Relaxed surfaces of SrThSc2GePtN (P4/nmm)

Miller indices refer to the conventional cell with roughly a = 4.5 Å, c = 15.1 Å. A slab's termination, or an adsorbate's site, needn't be the most stable one. Unless it was free, the lattice is the bulk crystal's, which may come from another functional.

A (001) slab (2 Ge, 2 N, 2 Pt, 4 Sc, 2 Sr and 2 Th atoms), relaxed in r2SCAN:
14
Lattice="4.4806 0 0 0 4.4806 0 0 0 28.1949" pbc="T T F"
Sr 3.36 3.36 7.849
Ge 1.12 1.12 8.692
Sc 3.36 1.12 10.492
Sc 1.12 3.36 10.492
N 3.36 3.36 10.609
Pt 1.12 1.12 12.42
Th 3.36 3.36 13.012
Th 1.12 1.12 15.183
Pt 3.36 3.36 15.775
N 1.12 1.12 17.586
Sc 3.36 1.12 17.703
Sc 1.12 3.36 17.703
Ge 3.36 3.36 19.503
Sr 1.12 1.12 20.346

A (001) slab with Sr2 beyond the crystal's formula (2 Ge, 2 N, 2 Pt, 4 Sc, 4 Sr and 2 Th atoms), relaxed in r2SCAN:
16
Lattice="4.4806 0 0 0 4.4806 0 0 0 33.2261" pbc="T T F"
Sr 1.12 1.12 7.777
Sr 3.36 3.36 10.359
Ge 1.12 1.12 11.181
Sc 3.36 1.12 13.015
Sc 1.12 3.36 13.015
N 3.36 3.36 13.134
Pt 1.12 1.12 14.931
Th 3.36 3.36 15.532
Th 1.12 1.12 17.694
Pt 3.36 3.36 18.295
N 1.12 1.12 20.092
Sc 3.36 1.12 20.211
Sc 1.12 3.36 20.211
Ge 3.36 3.36 22.045
Sr 1.12 1.12 22.867
Sr 3.36 3.36 25.449

A (001) slab with Sr2 beyond the crystal's formula (4 Ge, 4 N, 4 Pt, 8 Sc, 6 Sr and 4 Th atoms), relaxed in r2SCAN:
30
Lattice="4.4806 0 0 0 8.9611 0 0 0 33.2261" pbc="T T F"
Sr 1.12 3.359 7.88
Sr 3.36 1.028 10.357
Sr 3.36 5.692 10.357
Ge 1.12 3.36 11.13
Ge 1.12 7.841 11.265
Sc 1.12 1.131 13.014
Sc 3.36 3.361 12.988
Sc 1.12 5.589 13.015
Sc 3.36 7.84 13.046
N 3.36 1.134 13.126
N 3.36 5.586 13.123
Pt 1.12 3.358 14.933
Pt 1.12 7.842 14.93
Th 3.36 1.132 15.53
Th 3.36 5.588 15.534
Th 1.12 3.348 17.697
Th 1.12 7.853 17.692
Pt 3.36 1.122 18.294
Pt 3.36 5.599 18.296
N 1.12 3.346 20.1
N 1.12 7.856 20.103
Sc 1.12 1.12 20.238
Sc 3.36 3.35 20.212
Sc 1.12 5.602 20.18
Sc 3.36 7.852 20.211
Ge 3.36 5.601 21.961
Ge 3.36 1.121 22.096
Sr 1.12 3.453 22.869
Sr 1.12 7.75 22.869
Sr 3.36 1.121 25.346
